Relaxed structures from a DFT study of Cu substituting for Al at the coincidence interface of Al3Sc(111) with Ti-terminated TiN(111)

They can include metastable forms and reference structures, such as a clean host or a free molecule. Learned potentials proposed many of the starting structures, and made any amorphous part.

A periodic cell (Al53CuN36Sc18Ti48), relaxed in r2SCAN with the first 36 atoms held:
156
Lattice="8.6688 5.0049 0 -8.6688 5.0049 0 0 0 23.9776" pbc="T T T"
N -1.446 0.846 19.349
N 1.444 0.838 19.344
N -2.883 3.336 19.349
N -0.008 3.336 19.349
N 2.896 3.336 19.349
N 5.771 3.336 19.349
N -1.446 5.843 19.344
N 4.334 5.843 19.344
N -4.335 5.851 19.349
N 1.444 5.851 19.349
N 0.007 8.341 19.349
N 2.882 8.341 19.349
Ti 0.006 0.008 20.512
Ti 1.444 2.498 20.512
Ti -5.787 5.013 20.512
Ti -2.884 5.012 20.512
Ti -0.008 5.012 20.512
Ti 2.896 5.012 20.512
Ti 5.772 5.012 20.512
Ti -1.446 7.503 20.512
Ti 4.334 7.503 20.512
Ti -1.446 2.506 20.576
Ti 4.334 2.506 20.576
Ti 1.444 7.511 20.576
Al 0.046 1.645 22.808
Al 2.842 1.645 22.808
Al -7.225 4.228 22.808
Al -1.446 4.228 22.808
Al 4.334 4.228 22.808
Al -2.844 6.65 22.808
Al -0.047 6.65 22.808
Al 5.732 6.65 22.808
Al 2.936 6.65 22.808
Sc -4.335 4.174 23
Sc 1.444 4.174 23
Sc 7.223 4.174 23
Al 0.016 0.01 1.305
Sc -1.444 2.503 1.289
Al 1.445 2.48 1.3
Sc 4.337 2.504 1.285
Al -5.797 5.017 1.303
Al -2.871 5.017 1.307
Al -0.018 5.018 1.305
Al 2.909 5.019 1.301
Al 5.763 5.019 1.303
Al -1.444 7.486 1.306
Sc 1.447 7.509 1.289
Al 4.336 7.489 1.304
Al -1.445 0.839 3.678
Sc 1.443 0.837 3.661
Al -5.781 3.339 3.679
Al -2.879 3.338 3.689
Al -0.005 3.336 3.681
Al 2.899 3.334 3.672
Al 5.777 3.335 3.678
Al -4.332 5.846 3.678
Sc -1.439 5.837 3.675
Al 1.445 5.849 3.68
Sc 4.333 5.842 3.662
Al 0.006 8.336 3.688
Al -2.884 1.677 6.038
Al -0.009 1.683 6.046
Al 2.891 1.679 6.04
Sc 1.455 4.168 6.025
Al 4.328 4.169 6.039
Al -2.905 6.686 6.034
Al 2.875 6.678 6.046
Al 1.442 9.17 6.037
Sc -4.331 4.178 6.059
Al -1.416 4.189 6.097
Sc 7.222 4.169 6.059
Al 0.001 6.643 6.1
Al -4.34 2.537 8.41
Sc -1.468 2.485 8.428
Sc 4.322 2.515 8.421
Al 1.396 2.608 8.425
Al -5.754 5.014 8.408
Al -2.856 5.003 8.402
Cu 0.017 4.999 8.424
Al 2.781 5.003 8.423
Al 5.788 4.986 8.408
Al 8.643 5 8.408
Al -1.423 7.49 8.404
Sc 1.454 7.545 8.428
Sc 1.439 0.845 10.673
Sc -1.443 5.844 10.688
Sc 4.327 5.846 10.673
Al 0.04 3.385 10.835
Al 1.428 5.789 10.835
Al -5.736 3.374 10.869
Al -2.936 3.373 10.863
Al 2.849 3.365 10.875
Al 5.819 3.367 10.869
Al -4.336 5.799 10.869
Al 7.218 5.793 10.87
Al -0.051 8.371 10.863
Ti -1.445 2.511 13.095
Ti 4.333 2.508 13.105
Ti 1.442 7.511 13.095
Ti -4.337 2.516 13.166
Ti 1.442 2.516 13.164
Ti -5.775 5.007 13.165
Ti -2.897 5.007 13.167
Ti 0.005 5.007 13.157
Ti 2.881 5.008 13.164
Ti 5.784 5.008 13.166
Ti 8.66 5.008 13.166
Ti -1.446 7.52 13.168
N -2.883 1.679 14.327
N -0.009 1.678 14.328
N 2.894 1.678 14.328
N -4.336 4.177 14.333
N -1.445 4.168 14.327
N 1.443 4.177 14.331
N 4.332 4.169 14.328
N 7.222 4.176 14.333
N -2.898 6.683 14.331
N 0.006 6.682 14.328
N 2.88 6.683 14.328
N 1.443 9.172 14.327
Ti -1.445 0.837 15.559
Ti 1.444 0.839 15.558
Ti -5.779 3.342 15.559
Ti -2.893 3.342 15.56
Ti 0.001 3.342 15.558
Ti 2.886 3.342 15.561
Ti 5.781 3.344 15.561
Ti -4.336 5.841 15.561
Ti -1.445 5.843 15.558
Ti 1.444 5.842 15.558
Ti 4.333 5.843 15.558
Ti -0.003 8.348 15.56
N -0.001 0.004 16.838
N -4.336 2.507 16.838
N -1.446 2.507 16.838
N 1.444 2.507 16.838
N 4.333 2.507 16.839
N -5.781 5.009 16.839
N -2.891 5.009 16.839
N -0.001 5.009 16.838
N 2.888 5.01 16.838
N 5.778 5.01 16.839
N -1.446 7.512 16.839
N 1.443 7.512 16.838
Ti -2.893 1.672 18.116
Ti 0.001 1.672 18.116
Ti 2.886 1.672 18.117
Ti -7.225 4.178 18.117
Ti -4.336 4.176 18.119
Ti -1.446 4.178 18.117
Ti 1.443 4.176 18.119
Ti 4.333 4.178 18.117
Ti 7.223 4.176 18.12
Ti -2.889 6.677 18.116
Ti -0.003 6.677 18.117
Ti 2.891 6.677 18.116

A periodic cell (Al53CuN36Sc18Ti48), relaxed in r2SCAN with the first 36 atoms held:
156
Lattice="8.6688 5.0049 0 -8.6688 5.0049 0 0 0 23.9776" pbc="T T T"
N -1.446 0.846 19.349
N 1.444 0.838 19.344
N -2.883 3.336 19.349
N -0.008 3.336 19.349
N 2.896 3.336 19.349
N 5.771 3.336 19.349
N -1.446 5.843 19.344
N 4.334 5.843 19.344
N -4.335 5.851 19.349
N 1.444 5.851 19.349
N 0.007 8.341 19.349
N 2.882 8.341 19.349
Ti 0.006 0.008 20.512
Ti 1.444 2.498 20.512
Ti -5.787 5.013 20.512
Ti -2.884 5.012 20.512
Ti -0.008 5.012 20.512
Ti 2.896 5.012 20.512
Ti 5.772 5.012 20.512
Ti -1.446 7.503 20.512
Ti 4.334 7.503 20.512
Ti -1.446 2.506 20.576
Ti 4.334 2.506 20.576
Ti 1.444 7.511 20.576
Al 0.046 1.645 22.808
Al 2.842 1.645 22.808
Al -7.225 4.228 22.808
Al -1.446 4.228 22.808
Al 4.334 4.228 22.808
Al -2.844 6.65 22.808
Al -0.047 6.65 22.808
Al 5.732 6.65 22.808
Al 2.936 6.65 22.808
Sc -4.335 4.174 23
Sc 1.444 4.174 23
Sc 7.223 4.174 23
Al 0.018 0.015 1.302
Sc -1.446 2.505 1.286
Al 1.444 2.483 1.302
Sc 4.335 2.505 1.286
Al -5.797 5.019 1.303
Al -2.873 5.019 1.301
Al -0.017 5.019 1.302
Al 2.906 5.019 1.303
Al 5.762 5.019 1.304
Al -1.446 7.488 1.3
Sc 1.445 7.511 1.286
Al 4.334 7.486 1.301
Al -1.446 0.845 3.678
Sc 1.443 0.84 3.663
Al -2.888 3.338 3.676
Al -0.007 3.339 3.678
Al 2.892 3.339 3.679
Al 5.774 3.339 3.678
Al -4.336 5.848 3.677
Sc -1.447 5.843 3.658
Al 1.443 5.848 3.677
Sc 4.332 5.842 3.662
Al 0.003 8.344 3.676
Al 2.883 8.343 3.679
Al -2.886 1.677 6.04
Al -0.004 1.68 6.047
Al 2.89 1.677 6.046
Al -1.448 4.17 6.038
Al 4.33 4.172 6.046
Al -2.896 6.681 6.036
Al 0.003 6.682 6.037
Al 2.881 6.677 6.046
Al 1.443 9.174 6.04
Sc -4.339 4.175 6.058
Sc 1.442 4.177 6.058
Sc 7.222 4.18 6.059
Al -4.34 2.524 8.418
Sc -1.447 2.514 8.428
Sc 4.338 2.506 8.415
Al -5.766 5.003 8.419
Al -2.917 4.999 8.415
Al 0.007 5.005 8.404
Al 5.79 5.001 8.418
Al 8.653 5.007 8.418
Al -1.45 7.543 8.416
Sc 1.438 7.511 8.428
Al 1.464 2.562 8.471
Al 2.854 4.966 8.47
Sc 1.448 0.84 10.7
Sc -1.446 5.845 10.685
Sc 4.336 5.842 10.7
Cu 2.81 3.387 10.812
Al -5.73 3.374 10.873
Al -2.939 3.38 10.87
Al 0.112 3.379 10.868
Al 5.763 3.365 10.873
Al 1.468 5.731 10.867
Al -4.363 5.848 10.873
Al 7.221 5.786 10.872
Al -0.058 8.369 10.871
Ti -1.446 2.509 13.086
Ti 4.328 2.51 13.102
Ti 1.443 7.513 13.087
Ti -4.335 2.513 13.169
Ti 1.446 2.513 13.174
Ti -5.772 5.002 13.171
Ti -2.899 5.004 13.167
Ti 0.001 5.009 13.167
Ti 2.885 5.005 13.173
Ti 5.789 5.007 13.171
Ti 8.663 5.007 13.168
Ti -1.444 7.522 13.167
N -2.881 1.678 14.331
N -0.006 1.68 14.327
N 2.896 1.676 14.326
N -4.335 4.174 14.336
N -1.448 4.168 14.328
N 1.441 4.177 14.328
N 4.335 4.168 14.326
N 7.225 4.176 14.336
N -2.902 6.684 14.325
N 0.005 6.684 14.328
N 2.88 6.679 14.326
N 1.445 9.17 14.33
Ti -1.442 0.838 15.56
Ti 1.448 0.839 15.561
Ti -5.777 3.338 15.56
Ti -2.891 3.343 15.561
Ti 0.003 3.344 15.56
Ti 2.886 3.342 15.557
Ti 5.778 3.343 15.559
Ti -4.337 5.843 15.559
Ti -1.448 5.845 15.557
Ti 1.443 5.839 15.56
Ti 4.335 5.839 15.561
Ti -0.003 8.345 15.561
N 0 0.004 16.839
N -4.335 2.506 16.839
N -1.446 2.507 16.839
N 1.444 2.507 16.839
N 4.333 2.507 16.839
N -5.78 5.008 16.84
N -2.89 5.009 16.839
N -0.002 5.01 16.839
N 2.889 5.01 16.839
N 5.78 5.01 16.84
N -1.445 7.512 16.839
N 1.444 7.512 16.839
Ti -2.893 1.671 18.116
Ti 0.001 1.672 18.117
Ti 2.887 1.671 18.117
Ti -7.225 4.178 18.117
Ti -4.335 4.176 18.119
Ti -1.445 4.177 18.117
Ti 1.444 4.175 18.12
Ti 4.333 4.177 18.118
Ti 7.223 4.175 18.118
Ti -2.888 6.676 18.116
Ti -0.003 6.676 18.116
Ti 2.891 6.677 18.117

A slab (Al53CuN36Sc18Ti48, net moment 7.5 μB), relaxed in r2SCAN with the first 36 atoms held:
156
Lattice="8.6688 5.0049 0 -8.6688 5.0049 0 0 0 34.71" pbc="T T F"
N -1.446 0.846 12.681
N 1.444 0.838 12.676
N -2.883 3.336 12.681
N -0.008 3.336 12.681
N 2.896 3.336 12.681
N 5.771 3.336 12.681
N -1.446 5.843 12.676
N 4.333 5.843 12.676
N -4.336 5.851 12.681
N 1.444 5.851 12.681
N 0.006 8.341 12.681
N 2.881 8.341 12.681
Ti 0.006 0.007 13.844
Ti 1.444 2.498 13.844
Ti -5.787 5.012 13.844
Ti -2.884 5.012 13.844
Ti -0.008 5.012 13.844
Ti 2.895 5.012 13.844
Ti 5.772 5.012 13.844
Ti -1.446 7.503 13.844
Ti 4.333 7.503 13.844
Ti -1.446 2.506 13.908
Ti 4.334 2.506 13.908
Ti 1.444 7.511 13.908
Al 0.046 1.645 16.14
Al 2.842 1.645 16.14
Al -7.225 4.228 16.14
Al -1.446 4.228 16.14
Al 4.334 4.228 16.14
Al -2.844 6.65 16.14
Al -0.048 6.65 16.14
Al 5.732 6.65 16.14
Al 2.935 6.65 16.14
Sc -4.336 4.174 16.332
Sc 1.444 4.174 16.332
Sc 7.223 4.174 16.332
Ti 0 0.002 6.5
Ti -4.335 2.505 6.499
Ti -1.445 2.505 6.501
Ti 1.445 2.505 6.499
Ti 4.334 2.505 6.501
Ti -5.78 5.007 6.5
Ti -2.89 5.007 6.5
Ti 0 5.007 6.5
Ti 2.889 5.007 6.5
Ti 5.779 5.007 6.5
Ti -1.445 7.51 6.499
Ti 1.444 7.51 6.501
N -2.89 1.672 7.663
N -0.001 1.672 7.663
N 2.889 1.672 7.663
N -7.225 4.174 7.663
N -4.335 4.174 7.662
N -1.446 4.174 7.663
N 1.444 4.174 7.662
N 4.334 4.174 7.663
N 7.223 4.174 7.662
N -2.89 6.676 7.663
N -0.001 6.677 7.663
N 2.889 6.676 7.663
Ti -1.446 0.837 8.893
Ti 1.444 0.837 8.891
Ti -5.78 3.34 8.893
Ti -2.891 3.34 8.894
Ti 0 3.34 8.893
Ti 2.888 3.34 8.894
Ti 5.779 3.34 8.893
Ti -4.335 5.842 8.893
Ti -1.446 5.842 8.891
Ti 1.444 5.842 8.893
Ti 4.334 5.842 8.891
Ti -0.001 8.345 8.894
N -0.002 0.003 10.173
N -4.335 2.507 10.173
N -1.446 2.506 10.175
N 1.444 2.507 10.173
N 4.334 2.506 10.175
N -5.779 5.008 10.173
N -2.891 5.008 10.173
N 0 5.008 10.173
N 2.888 5.008 10.173
N 5.779 5.008 10.173
N -1.446 7.512 10.173
N 1.444 7.511 10.175
Ti -2.892 1.671 11.452
Ti 0 1.671 11.452
Ti 2.887 1.671 11.452
Ti -7.225 4.176 11.451
Ti -4.336 4.174 11.453
Ti -1.446 4.176 11.452
Ti 1.444 4.175 11.453
Ti 4.333 4.176 11.452
Ti 7.223 4.175 11.453
Ti -2.889 6.676 11.451
Ti -0.002 6.676 11.452
Ti 2.89 6.676 11.451
Al 0.015 0.014 18.611
Sc -1.446 2.506 18.593
Al 1.444 2.481 18.605
Sc 4.335 2.506 18.589
Al -5.799 5.02 18.61
Al -2.872 5.021 18.612
Al -0.019 5.021 18.611
Al 2.909 5.022 18.607
Al 5.761 5.021 18.61
Al -1.446 7.487 18.61
Sc 1.444 7.511 18.593
Al 4.334 7.49 18.609
Al -1.448 0.844 20.981
Sc 1.44 0.842 20.964
Al -5.783 3.344 20.982
Al -2.884 3.344 20.991
Al -0.008 3.342 20.985
Al 2.895 3.339 20.974
Al 5.776 3.342 20.982
Sc -1.444 5.843 20.974
Sc 4.33 5.848 20.964
Al -4.336 5.851 20.982
Al 1.441 5.854 20.985
Al 0.001 8.342 20.991
Al -2.895 1.679 23.344
Al -0.008 1.687 23.349
Al 2.883 1.677 23.341
Al -7.23 4.179 23.342
Sc 1.453 4.174 23.319
Al 4.33 4.182 23.34
Al -2.903 6.688 23.339
Al 2.876 6.683 23.349
Sc -4.334 4.184 23.351
Al -1.422 4.202 23.398
Sc 7.22 4.175 23.352
Al -0.01 6.648 23.4
Sc -1.47 2.499 25.689
Sc 4.314 2.525 25.675
Al -4.347 2.554 25.73
Al 1.399 2.613 25.733
Al -5.753 5.02 25.733
Al -2.873 5.011 25.736
Cu -0.008 5.019 25.716
Al 2.783 5.005 25.734
Al 5.786 4.99 25.733
Al 8.628 5.004 25.731
Al -1.434 7.507 25.737
Sc 1.444 7.547 25.69
Sc 1.423 0.868 28.001
Sc 4.303 5.858 28.001
Al 0.01 3.411 28.101
Al 1.398 5.813 28.109
Sc -1.467 5.863 28.062
Al -5.776 3.386 28.174
Al -2.941 3.377 28.173
Al 2.86 3.366 28.186
Al 5.782 3.377 28.183
Al -4.359 5.835 28.187
Al 7.193 5.827 28.177
Al -0.05 8.382 28.172

A slab (Al53CuN36Sc18Ti48, net moment 7.5 μB), relaxed in r2SCAN with the first 36 atoms held:
156
Lattice="8.6688 5.0049 0 -8.6688 5.0049 0 0 0 34.71" pbc="T T F"
N -1.446 0.846 12.681
N 1.444 0.838 12.676
N -2.883 3.336 12.681
N -0.008 3.336 12.681
N 2.896 3.336 12.681
N 5.771 3.336 12.681
N -1.446 5.843 12.676
N 4.333 5.843 12.676
N -4.336 5.851 12.681
N 1.444 5.851 12.681
N 0.006 8.341 12.681
N 2.881 8.341 12.681
Ti 0.006 0.007 13.844
Ti 1.444 2.498 13.844
Ti -5.787 5.012 13.844
Ti -2.884 5.012 13.844
Ti -0.008 5.012 13.844
Ti 2.895 5.012 13.844
Ti 5.772 5.012 13.844
Ti -1.446 7.503 13.844
Ti 4.333 7.503 13.844
Ti -1.446 2.506 13.908
Ti 4.334 2.506 13.908
Ti 1.444 7.511 13.908
Al 0.046 1.645 16.14
Al 2.842 1.645 16.14
Al -7.225 4.228 16.14
Al -1.446 4.228 16.14
Al 4.334 4.228 16.14
Al -2.844 6.65 16.14
Al -0.048 6.65 16.14
Al 5.732 6.65 16.14
Al 2.935 6.65 16.14
Sc -4.336 4.174 16.332
Sc 1.444 4.174 16.332
Sc 7.223 4.174 16.332
Ti 0 0.002 6.499
Ti -4.335 2.505 6.499
Ti -1.445 2.505 6.501
Ti 1.445 2.505 6.499
Ti 4.334 2.505 6.501
Ti -5.78 5.007 6.499
Ti -2.89 5.007 6.499
Ti 0 5.007 6.499
Ti 2.889 5.007 6.499
Ti 5.779 5.007 6.499
Ti -1.445 7.51 6.499
Ti 1.445 7.51 6.501
N -2.89 1.672 7.663
N -0.001 1.672 7.663
N 2.889 1.672 7.663
N -7.225 4.174 7.663
N -4.335 4.174 7.662
N -1.445 4.174 7.663
N 1.444 4.174 7.662
N 4.334 4.174 7.663
N 7.223 4.174 7.662
N -2.89 6.676 7.663
N -0.001 6.677 7.663
N 2.889 6.676 7.663
Ti -1.446 0.837 8.893
Ti 1.444 0.837 8.891
Ti -5.78 3.34 8.893
Ti -2.891 3.34 8.894
Ti 0 3.34 8.893
Ti 2.888 3.34 8.893
Ti 5.779 3.34 8.893
Ti -4.335 5.842 8.893
Ti -1.445 5.842 8.891
Ti 1.444 5.842 8.893
Ti 4.334 5.842 8.891
Ti -0.001 8.345 8.894
N -0.002 0.003 10.173
N -4.335 2.507 10.173
N -1.446 2.506 10.175
N 1.444 2.507 10.173
N 4.334 2.506 10.175
N -5.779 5.008 10.173
N -2.891 5.008 10.173
N 0 5.008 10.173
N 2.888 5.008 10.173
N 5.779 5.008 10.173
N -1.446 7.512 10.173
N 1.444 7.511 10.175
Ti -2.892 1.671 11.452
Ti 0 1.671 11.452
Ti 2.887 1.671 11.452
Ti -7.225 4.176 11.452
Ti -4.336 4.175 11.453
Ti -1.446 4.176 11.452
Ti 1.444 4.175 11.453
Ti 4.333 4.176 11.452
Ti 7.223 4.175 11.453
Ti -2.889 6.676 11.452
Ti -0.002 6.676 11.452
Ti 2.89 6.676 11.451
Al 0.017 0.017 18.609
Sc -1.446 2.506 18.59
Al 1.443 2.483 18.607
Sc 4.334 2.506 18.596
Al -5.798 5.02 18.61
Al -2.873 5.021 18.61
Al -0.019 5.02 18.61
Al 2.906 5.021 18.608
Al 5.761 5.02 18.61
Al -1.446 7.488 18.608
Sc 1.444 7.512 18.59
Al 4.332 7.487 18.608
Al -1.448 0.846 20.983
Sc 1.444 0.843 20.964
Al -5.786 3.342 20.983
Al -2.891 3.341 20.982
Al -0.007 3.341 20.982
Al 2.889 3.342 20.986
Al 5.772 3.342 20.987
Sc -1.45 5.847 20.965
Sc 4.33 5.843 20.965
Al -4.338 5.851 20.986
Al 1.442 5.851 20.981
Al -0.001 8.349 20.982
Al -2.896 1.675 23.343
Al -0.005 1.677 23.342
Al -7.227 4.183 23.344
Al -1.455 4.175 23.337
Al -0.003 6.689 23.337
Al 2.887 6.683 23.342
Al 2.887 1.678 23.351
Sc -4.341 4.177 23.355
Sc 1.437 4.182 23.351
Al 4.331 4.178 23.352
Sc 7.222 4.184 23.355
Al -2.893 6.682 23.358
Sc -1.458 2.513 25.677
Al 1.422 2.529 25.736
Sc 4.32 2.518 25.722
Al -5.766 4.998 25.744
Al -2.918 4.996 25.735
Al 0.003 5.009 25.724
Al 2.865 5.022 25.737
Al 5.798 5.008 25.744
Sc 1.436 7.525 25.678
Al -1.444 7.551 25.735
Al -4.343 2.543 25.759
Al 8.638 5.005 25.76
Cu 2.682 3.466 27.768
Sc -1.436 5.843 28.021
Sc 1.459 0.853 28.06
Al 0.044 3.372 28.145
Al -4.306 5.768 28.116
Al 1.444 5.796 28.148
Sc 4.333 5.832 28.06
Al -2.805 8.367 28.115
Al -1.43 0.827 28.22
Al -5.758 3.341 28.222
Al -2.902 3.344 28.205
Al -0.005 8.361 28.203
